Relaxed structures from a DFT study of F on O's site in amorphous In-Ga-Zn oxide (In:Ga:Zn = 10:1:1)

They can include metastable forms and reference structures, such as a clean host or a free molecule. Learned potentials proposed many of the starting structures, and made any amorphous part.

A periodic cell (FGa6In60O104Zn6, charge +1), relaxed in r2SCAN:
177
Lattice="13.3636 0 0 0 13.3636 0 0 0 13.3636" pbc="T T T"
O 0.447 1.837 0.058
In 6.314 9.985 0.108
In 4.218 3.331 0.236
In 10.639 3.626 0.317
O 3.464 8.179 0.253
O 0.875 6.152 0.59
In 8.157 6.447 0.633
O 11.091 1.599 0.921
O 4.237 5.543 0.926
O 2.206 12.953 0.878
O 1.38 9.753 0.957
In 7.601 3.325 1.098
O 12.501 4.187 1.107
Zn 8.205 12.641 1.138
O 4.517 10.687 1.214
O 6.633 8.187 1.27
O 2.521 3.101 1.43
O 10.116 9.724 1.405
In 12.767 9.425 1.478
In 2.631 6.832 1.582
O 7.855 1.193 1.722
O 7.364 10.996 1.7
O 4.616 0.115 1.877
O 5.62 2.917 1.854
In 12.905 2.218 1.99
O 7.118 5.19 1.965
O 10.015 12.761 1.988
O 9.553 3.393 2.239
In 2.67 1.149 2.307
O 12.318 7.699 2.396
In 2.767 10.186 2.355
In 8.216 9.199 2.55
Zn 5.178 4.734 2.593
In 13.042 5.749 2.607
O 8.833 7.165 2.696
O 12.587 11.031 2.727
In 9.804 1.324 2.802
Zn 5.407 7.961 2.824
In 6.105 1.08 2.889
In 5.548 11.274 2.947
In 10.525 11.094 3.014
O 3.513 8.314 3.057
O 0.773 1.127 3.265
O 1.657 6.376 3.37
Zn 10.667 7.544 3.351
O 0.425 3.894 3.465
O 11.594 2.197 3.756
O 5.509 6.262 3.812
O 6.413 9.409 3.835
O 3.564 11.414 3.802
O 11.328 5.784 3.901
In 7.646 5.95 3.947
O 6.652 12.605 3.945
O 9.819 9.32 4.08
F 1.378 9.619 4.106
O 4.133 3.838 4.163
In 10.455 3.977 4.199
O 3.398 1.082 4.346
In 2.226 4.557 4.309
O 8.425 4.199 4.683
In 13.166 11.12 4.661
O 9.171 1.142 4.884
O 6.106 1.595 4.887
In 0.068 2.357 4.932
Ga 3.014 12.746 4.943
In 2.587 7.875 4.96
O 10.945 11.831 4.954
Ga 4.496 2.435 5.328
O 1.237 12.351 5.451
In 7.669 2.637 5.819
O 3.117 5.953 5.753
Ga 9.783 12.999 5.823
In 5.199 5.646 5.869
O 6.958 6.923 5.891
In 6.291 8.961 5.894
O 12.369 9.695 5.854
In 6.356 12.663 5.971
O 1.363 3.709 6.1
In 10.267 9.616 6.13
O 11.343 3.726 6.158
O 0.96 7.397 6.242
O 4.112 8.818 6.221
O 5.839 3.685 6.377
O 8.344 12.037 6.413
O 4.113 12.503 6.407
O 13.328 1.385 6.808
O 8.317 9.037 6.85
Ga 12.892 8.276 6.874
O 3.697 2.21 7.01
O 6.049 10.73 7.027
O 11.147 7.598 7.073
In 11.166 2.005 7.261
O 9.038 5.391 7.333
In 1.629 5.646 7.336
O 10.716 0.026 7.376
In 11.173 5.493 7.399
In 0.699 12.702 7.42
O 8.835 2.343 7.533
In 3.904 10.571 7.507
O 6.334 0.658 7.566
In 1.634 2.487 7.866
In 8.092 7.115 7.88
O 5.078 5.709 7.956
O 10.339 10.393 8.122
In 8.053 10.771 8.105
O 1.844 10.879 8.121
In 4.293 0.462 8.182
O 13.124 5.165 8.197
In 4.734 3.673 8.316
O 2.124 0.427 8.509
O 13.078 8.816 8.619
O 2.637 4.249 8.749
In 7.959 0.879 8.884
In 8.67 3.977 8.922
O 2.388 6.942 8.882
In 4.522 7.352 9.029
O 6.511 7.932 8.959
O 11.672 2.28 9.225
O 12.98 12.534 9.171
O 4.147 12.03 9.259
In 10.94 12.145 9.255
In 11.152 8.834 9.424
In 1.604 8.883 9.397
O 3.791 9.312 9.352
O 8.889 12.419 9.407
O 10.656 4.868 9.454
O 6.428 3.427 9.587
O 4.167 1.978 9.723
O 9.22 7.999 9.702
O 0.813 2.524 9.912
O 7.011 10.529 9.909
In 12.605 4.127 9.998
O 8.085 5.62 10.047
In 2.102 12.002 10.04
Zn 13.072 0.885 10.162
O 8.84 2.287 10.265
O 6.736 0.269 10.471
In 2.399 5.519 10.561
In 5.007 10.714 10.63
Ga 10.562 2.063 10.724
O 11.743 7.241 10.775
In 7.4 8.499 10.781
O 4.483 6.077 10.892
In 9.9 6.244 10.917
O 1.046 10.355 10.914
O 11.005 10.464 10.899
In 2.532 1.96 11.045
O 11.265 0.371 11.072
In 5.78 1.88 11.132
In 6.427 4.984 11.053
O 1.386 0.179 11.327
In 7.847 11.983 11.28
O 0.45 5.125 11.426
O 1.713 7.745 11.352
O 11.364 3.374 11.733
O 5.487 8.953 11.776
Zn 12.735 10.736 11.753
O 3.321 11.276 11.861
O 2.76 3.853 12.017
In 13.257 7.103 12.187
O 6.895 6.661 12.263
O 8.205 9.828 12.263
O 5.969 11.791 12.39
O 4.124 1.321 12.46
O 6.077 3.474 12.502
In 2.332 9.499 12.462
In 10.184 9.271 12.7
In 4.939 7.074 12.791
O 9.685 7.221 12.788
O 9.006 12.753 12.764
O 12.361 9.015 12.861
Ga 0.835 0.037 13.124
O 8.82 4.482 13.133
O 12.768 12.201 13.089
In 10.953 13.218 13.166
In 0.999 3.996 13.304
In 4.173 12.634 13.346

A periodic cell (FGa6In60O104Zn6, charge +1), relaxed in HSE06:
177
Lattice="13.3636 0 0 0 13.3636 0 0 0 13.3636" pbc="T T T"
O 0.428 1.853 0.043
In 6.332 9.993 0.115
In 4.233 3.311 0.211
In 10.647 3.611 0.323
O 3.442 8.163 0.254
O 0.882 6.134 0.571
In 8.133 6.438 0.645
O 2.222 12.992 0.834
O 11.094 1.596 0.918
O 4.235 5.541 0.925
O 1.405 9.792 0.96
O 12.508 4.175 1.098
Zn 8.228 12.639 1.138
In 7.638 3.319 1.176
O 4.531 10.686 1.217
O 6.646 8.202 1.286
O 2.54 3.07 1.379
O 10.054 9.71 1.442
In 12.83 9.387 1.508
In 2.632 6.799 1.576
O 7.356 11.004 1.718
O 4.622 0.133 1.848
O 7.863 1.183 1.754
O 5.641 2.916 1.83
In 12.903 2.215 1.98
O 7.131 5.188 1.996
O 10.031 12.754 1.986
In 2.682 1.147 2.289
O 9.574 3.355 2.272
O 12.318 7.669 2.374
In 2.799 10.153 2.359
Zn 5.172 4.722 2.59
In 13.042 5.722 2.597
In 8.21 9.203 2.572
O 8.812 7.174 2.733
O 12.584 10.974 2.739
In 9.826 1.297 2.822
Zn 5.414 7.948 2.833
In 6.099 1.075 2.882
In 5.552 11.267 2.946
In 10.535 11.089 3.014
O 3.511 8.288 3.062
O 0.785 1.126 3.23
Zn 10.663 7.527 3.328
O 1.645 6.368 3.352
O 0.444 3.881 3.457
O 11.618 2.196 3.765
O 5.519 6.246 3.828
O 6.411 9.412 3.847
O 3.567 11.41 3.779
O 11.328 5.754 3.855
In 7.641 5.952 3.967
O 6.58 12.617 3.977
O 4.088 3.826 4.133
O 9.83 9.342 4.114
F 1.374 9.617 4.106
In 10.464 3.963 4.206
O 3.399 1.059 4.332
In 2.21 4.576 4.325
O 8.446 4.229 4.706
In 13.13 11.154 4.669
O 6.114 1.657 4.847
O 9.171 1.146 4.88
In 0.11 2.322 4.899
O 11.012 11.957 4.875
Ga 3.021 12.726 4.936
In 2.582 7.891 4.965
Ga 4.487 2.442 5.302
O 1.24 12.335 5.455
O 3.101 5.969 5.748
In 7.664 2.662 5.8
Ga 9.791 12.999 5.805
In 5.182 5.669 5.879
O 6.929 6.941 5.914
In 6.278 8.966 5.894
O 12.358 9.762 5.915
In 6.365 12.623 5.994
O 1.355 3.706 6.094
O 11.287 3.743 6.184
O 4.105 8.848 6.203
In 10.263 9.494 6.171
O 0.981 7.436 6.265
O 5.819 3.714 6.359
O 8.363 12.009 6.391
O 4.106 12.473 6.408
O 13.336 1.385 6.78
Ga 12.903 8.308 6.879
O 8.299 9.021 6.883
O 3.706 2.203 6.99
O 11.174 7.575 6.97
O 6.055 10.712 7.041
In 11.188 2.01 7.25
In 1.624 5.664 7.343
O 10.67 0.06 7.378
O 9.028 5.429 7.38
In 11.163 5.501 7.407
In 0.722 12.693 7.42
O 8.785 2.367 7.525
In 3.897 10.562 7.519
O 6.329 0.615 7.565
In 1.643 2.485 7.842
In 8.061 7.124 7.907
O 5.024 5.723 7.951
O 10.334 10.37 8.134
In 8.066 10.774 8.104
O 1.848 10.877 8.149
In 4.288 0.451 8.161
O 13.121 5.181 8.183
In 4.733 3.675 8.288
O 2.13 0.426 8.491
O 13.056 8.779 8.645
O 2.638 4.246 8.722
In 7.966 0.886 8.865
In 8.675 3.988 8.925
O 2.368 6.936 8.916
O 6.506 7.866 9.044
In 4.505 7.341 9.066
O 12.946 12.554 9.12
O 11.681 2.307 9.207
In 10.927 12.151 9.226
O 4.156 12.024 9.262
In 1.585 8.883 9.425
O 3.789 9.3 9.351
O 8.885 12.421 9.392
O 10.675 4.892 9.455
In 11.154 8.868 9.496
O 6.403 3.458 9.572
O 4.167 1.969 9.69
O 9.23 7.993 9.712
O 0.825 2.527 9.88
O 7.025 10.525 9.912
In 12.614 4.137 9.981
In 2.128 11.994 10.05
Zn 13.073 0.888 10.133
O 8.111 5.577 10.115
O 8.857 2.294 10.227
O 6.773 0.304 10.475
In 2.401 5.471 10.539
In 5.019 10.7 10.629
Ga 10.572 2.088 10.704
O 11.733 7.268 10.832
In 7.416 8.506 10.809
O 4.457 6.076 10.903
In 9.91 6.254 10.92
O 1.045 10.381 10.922
O 11.008 10.474 10.926
In 2.542 1.952 11.011
O 11.261 0.398 11.056
In 5.771 1.893 11.097
In 6.411 4.99 11.055
O 1.394 0.185 11.299
In 7.843 12.001 11.271
O 0.462 5.132 11.403
O 1.692 7.793 11.369
O 11.348 3.397 11.727
O 5.5 8.959 11.794
Zn 12.735 10.743 11.791
O 3.339 11.263 11.857
O 2.749 3.83 11.994
In 13.273 7.103 12.192
O 6.863 6.644 12.291
O 8.216 9.821 12.273
O 4.132 1.309 12.417
O 5.974 11.784 12.379
O 6.039 3.475 12.458
In 2.336 9.514 12.471
In 4.918 7.08 12.785
O 9.647 7.214 12.794
In 10.178 9.252 12.754
O 9.02 12.727 12.756
O 12.349 9.024 12.906
Ga 0.841 0.064 13.1
O 12.765 12.248 13.077
In 10.951 13.241 13.139
O 8.821 4.455 13.205
In 1.008 3.98 13.289
In 4.182 12.641 13.331

A periodic cell (FGa6In60O104Zn6, charge -1), relaxed in r2SCAN:
177
Lattice="13.3636 0 0 0 13.3636 0 0 0 13.3636" pbc="T T T"
In 6.291 9.993 0.118
In 4.267 3.377 0.185
O 3.413 8.188 0.225
In 10.66 3.591 0.339
O 0.917 6.143 0.579
In 8.148 6.413 0.636
O 2.256 12.953 0.788
O 4.251 5.58 0.925
O 11.143 1.571 0.951
O 1.36 9.796 1.003
O 12.523 4.198 1.084
In 7.653 3.288 1.207
O 4.495 10.644 1.238
Zn 8.228 12.675 1.219
O 6.619 8.203 1.275
O 2.584 3.129 1.37
O 10.173 9.764 1.393
In 2.633 6.866 1.599
In 12.737 9.486 1.552
O 7.362 11.016 1.699
O 4.759 0.045 1.751
O 5.622 2.918 1.848
O 7.89 1.203 1.853
In 12.968 2.251 1.976
O 7.126 5.162 2
In 2.81 1.154 2.146
O 10.054 12.737 2.059
O 9.65 3.365 2.296
O 12.297 7.648 2.263
In 2.72 10.264 2.424
In 8.201 9.194 2.514
Zn 5.193 4.776 2.581
In 13.075 5.728 2.599
O 8.85 7.144 2.626
Zn 5.368 8.035 2.822
In 9.899 1.3 2.876
In 5.53 11.348 2.918
O 0.921 1.071 3.022
In 6.053 1.104 2.957
O 12.586 10.941 3.003
O 3.469 8.354 3.066
In 10.525 11.051 3.095
Zn 10.697 7.545 3.323
O 0.486 3.819 3.433
O 1.657 6.37 3.376
O 11.736 2.126 3.8
O 5.538 6.341 3.793
O 6.393 9.457 3.822
O 3.53 11.578 3.779
O 11.39 5.796 3.902
In 7.67 5.994 3.946
O 9.72 9.232 4.032
O 6.628 12.622 4.007
O 3.857 1.206 4.067
O 4.214 3.979 4.21
In 10.59 3.956 4.215
In 2.232 4.539 4.318
F 1.458 9.67 4.273
O 8.53 4.281 4.66
O 6.293 1.681 4.936
In 0.37 1.992 4.88
Ga 3.164 13.028 4.879
O 9.287 1.187 4.955
In 2.536 7.878 4.984
In 13.101 11.082 5.036
O 10.557 11.619 5.123
Ga 4.666 2.547 5.328
O 1.576 0.22 5.488
O 12.162 9.281 5.543
In 5.176 5.697 5.835
O 3.087 5.969 5.761
In 7.797 2.779 5.854
O 6.962 6.956 5.893
In 6.27 8.992 5.869
Ga 9.718 13.03 5.944
In 6.312 12.777 6.029
O 1.382 3.652 6.062
In 10.182 9.612 6.093
O 11.155 3.787 6.233
O 0.891 7.325 6.245
O 4.109 8.808 6.209
O 5.907 3.769 6.374
O 4.166 12.55 6.364
Ga 12.783 8.171 6.846
O 8.221 12.384 6.782
O 13.192 1.504 6.888
O 3.732 2.252 6.937
O 8.274 9.073 6.86
O 6.048 10.742 7.024
In 0.587 12.692 7.164
In 11.161 2.027 7.266
In 1.583 5.6 7.327
O 11.053 7.537 7.296
O 10.74 0.026 7.437
O 8.927 5.338 7.424
In 11.088 5.452 7.494
In 3.904 10.591 7.47
O 6.223 0.773 7.64
O 8.834 2.319 7.587
In 1.598 2.454 7.834
O 5.042 5.725 7.93
In 8.059 7.115 7.892
O 1.857 10.822 8.025
O 10.32 10.389 8.105
In 4.2 0.481 8.16
O 13.09 5.118 8.221
In 8.042 10.773 8.159
In 4.718 3.678 8.284
O 2.049 0.401 8.428
O 13.053 8.882 8.527
O 2.614 4.239 8.726
In 7.96 0.76 8.822
O 2.348 6.941 8.86
In 8.614 3.922 9.013
In 4.491 7.359 9.006
O 6.496 7.9 9.002
O 13.04 12.518 9.129
O 4.087 12.035 9.233
O 11.638 2.256 9.261
In 1.58 8.9 9.339
O 3.788 9.305 9.326
In 10.991 12.116 9.256
In 11.135 8.803 9.378
O 10.628 4.832 9.523
O 8.942 12.374 9.514
O 6.394 3.463 9.58
O 4.129 1.997 9.7
O 9.189 7.996 9.719
O 0.808 2.524 9.908
O 6.987 10.526 9.935
In 1.972 12.023 9.89
In 12.587 4.08 10.028
Zn 13.069 0.876 10.087
O 8.088 5.585 10.142
O 8.8 2.196 10.286
O 6.732 0.231 10.463
In 2.365 5.527 10.529
In 4.965 10.713 10.598
Ga 10.53 1.999 10.745
O 11.736 7.27 10.794
In 7.39 8.506 10.808
O 4.451 6.103 10.88
In 9.9 6.256 10.93
O 1.021 10.366 10.87
O 11.018 10.426 10.894
In 2.518 1.962 11.048
O 11.284 0.329 11.097
In 5.786 1.874 11.069
In 6.369 5.011 11.054
O 1.386 0.17 11.29
O 1.681 7.771 11.327
In 7.856 11.982 11.329
O 0.426 5.133 11.429
O 11.332 3.319 11.754
O 5.481 8.961 11.78
Zn 12.734 10.731 11.764
O 3.303 11.251 11.835
O 2.775 3.883 11.975
In 13.255 7.122 12.212
O 6.865 6.659 12.298
O 8.217 9.833 12.287
O 4.131 1.332 12.425
O 5.962 11.766 12.368
O 6.077 3.467 12.457
In 2.276 9.531 12.468
In 10.212 9.259 12.7
In 4.906 7.105 12.778
O 9.673 7.217 12.797
O 8.997 12.791 12.827
O 12.394 9.039 12.902
Ga 0.847 0.053 13.084
O 12.791 12.192 13.122
O 8.823 4.438 13.212
In 10.967 13.197 13.192
In 1.036 4.014 13.284
In 4.186 12.611 13.257
O 0.49 1.866 13.361

A periodic cell (FGa6In60O104Zn6, charge -1), relaxed in HSE06:
177
Lattice="13.3636 0 0 0 13.3636 0 0 0 13.3636" pbc="T T T"
In 6.301 9.999 0.119
In 4.268 3.369 0.177
O 3.391 8.171 0.224
In 10.669 3.58 0.347
O 0.912 6.132 0.561
In 8.133 6.409 0.649
O 2.261 12.99 0.744
O 11.136 1.57 0.948
O 4.242 5.579 0.929
O 1.381 9.826 1.014
O 12.526 4.189 1.087
O 4.504 10.632 1.244
Zn 8.249 12.677 1.219
O 2.589 3.103 1.332
In 7.696 3.291 1.308
O 6.632 8.221 1.289
O 10.114 9.75 1.406
In 2.627 6.842 1.591
In 12.788 9.455 1.571
O 4.753 0.06 1.721
O 7.352 11.026 1.704
O 5.644 2.926 1.827
O 7.894 1.2 1.883
In 12.964 2.251 1.978
O 7.139 5.17 2.036
In 2.805 1.148 2.131
O 10.058 12.738 2.079
O 9.672 3.337 2.336
O 12.304 7.639 2.274
In 2.749 10.23 2.436
In 8.194 9.206 2.521
Zn 5.192 4.776 2.58
In 13.071 5.713 2.597
O 8.832 7.157 2.658
Zn 5.373 8.032 2.833
In 6.034 1.106 2.946
In 9.913 1.285 2.896
In 5.527 11.35 2.905
O 0.922 1.076 3.007
O 12.586 10.897 3.008
O 3.464 8.324 3.067
In 10.54 11.042 3.074
Zn 10.687 7.54 3.31
O 0.496 3.813 3.433
O 1.646 6.356 3.359
O 11.747 2.127 3.805
O 5.55 6.335 3.812
O 6.386 9.468 3.832
O 3.526 11.585 3.757
O 11.387 5.776 3.874
O 3.87 1.202 4.042
In 7.668 6.003 3.971
O 9.706 9.274 4.043
O 6.555 12.645 4.013
O 4.183 3.978 4.191
In 10.597 3.951 4.233
In 2.217 4.546 4.327
F 1.459 9.65 4.267
O 8.546 4.311 4.688
O 6.304 1.741 4.895
In 0.387 1.979 4.866
Ga 3.186 13.03 4.871
O 9.294 1.185 4.96
In 2.524 7.878 4.99
In 13.065 11.084 5.047
O 10.656 11.658 5.096
Ga 4.669 2.558 5.301
O 1.621 0.262 5.497
O 12.136 9.296 5.595
In 7.79 2.796 5.841
In 5.162 5.716 5.841
O 3.07 5.973 5.753
O 6.943 6.973 5.912
In 6.26 8.992 5.864
Ga 9.718 13.018 5.919
In 6.328 12.685 6.035
O 1.395 3.631 6.059
In 10.16 9.693 6.086
O 4.095 8.821 6.184
O 11.124 3.792 6.256
O 0.893 7.338 6.268
O 5.895 3.796 6.362
O 4.178 12.524 6.357
O 8.259 12.14 6.576
O 13.178 1.491 6.86
O 3.774 2.231 6.928
Ga 12.778 8.178 6.875
O 8.28 9.072 6.873
O 6.024 10.697 7.055
In 0.602 12.689 7.131
In 11.165 2.028 7.26
In 1.589 5.611 7.337
O 11.077 7.517 7.342
O 10.625 0.071 7.464
O 8.932 5.383 7.472
In 11.095 5.452 7.518
In 3.89 10.569 7.476
O 6.282 0.643 7.645
O 8.781 2.356 7.591
In 1.612 2.432 7.804
O 4.975 5.734 7.917
In 8.077 7.16 7.89
O 1.867 10.811 8.044
In 4.222 0.458 8.136
O 10.318 10.392 8.116
O 13.104 5.11 8.211
In 8.033 10.773 8.162
In 4.72 3.682 8.26
O 2.059 0.39 8.402
O 13.06 8.874 8.559
O 2.621 4.222 8.7
In 7.971 0.821 8.874
O 2.336 6.927 8.901
In 8.617 3.954 9.016
In 4.487 7.345 9.037
O 6.507 7.815 9.068
O 13.004 12.536 9.075
O 11.652 2.284 9.244
O 4.087 12.029 9.24
In 10.967 12.124 9.243
O 3.795 9.288 9.325
In 11.135 8.809 9.387
In 1.577 8.903 9.374
O 10.655 4.849 9.537
O 8.905 12.383 9.476
O 6.378 3.489 9.562
O 4.137 1.974 9.666
O 9.192 7.993 9.731
O 0.825 2.523 9.873
O 6.986 10.518 9.936
In 1.975 12.029 9.87
Zn 13.07 0.878 10.044
In 12.61 4.088 10.014
O 8.125 5.534 10.236
O 8.83 2.24 10.277
O 6.776 0.288 10.514
In 2.376 5.469 10.504
In 4.963 10.697 10.599
Ga 10.554 2.039 10.731
O 11.732 7.297 10.836
In 7.396 8.507 10.827
O 4.432 6.098 10.89
In 9.917 6.272 10.936
O 1.029 10.408 10.877
O 11.014 10.422 10.898
In 2.528 1.952 11.011
O 11.264 0.352 11.068
In 5.758 1.896 11.058
In 6.357 5.023 11.052
O 1.386 0.181 11.26
O 1.663 7.837 11.347
In 7.848 11.987 11.322
O 0.447 5.144 11.407
O 11.346 3.336 11.762
O 5.489 8.96 11.793
Zn 12.728 10.732 11.77
O 3.325 11.239 11.845
O 2.758 3.856 11.957
In 13.273 7.131 12.206
O 6.833 6.644 12.331
O 8.22 9.829 12.283
O 4.124 1.325 12.391
O 6.016 3.485 12.409
O 5.964 11.759 12.358
In 2.277 9.555 12.484
In 10.206 9.249 12.723
In 4.885 7.109 12.774
O 9.642 7.217 12.803
O 9.017 12.749 12.82
O 12.385 9.05 12.935
Ga 0.845 0.078 13.057
O 12.78 12.235 13.092
In 4.189 12.622 13.239
In 10.966 13.228 13.154
In 1.032 4.002 13.27
O 8.828 4.414 13.291
O 0.464 1.88 13.357
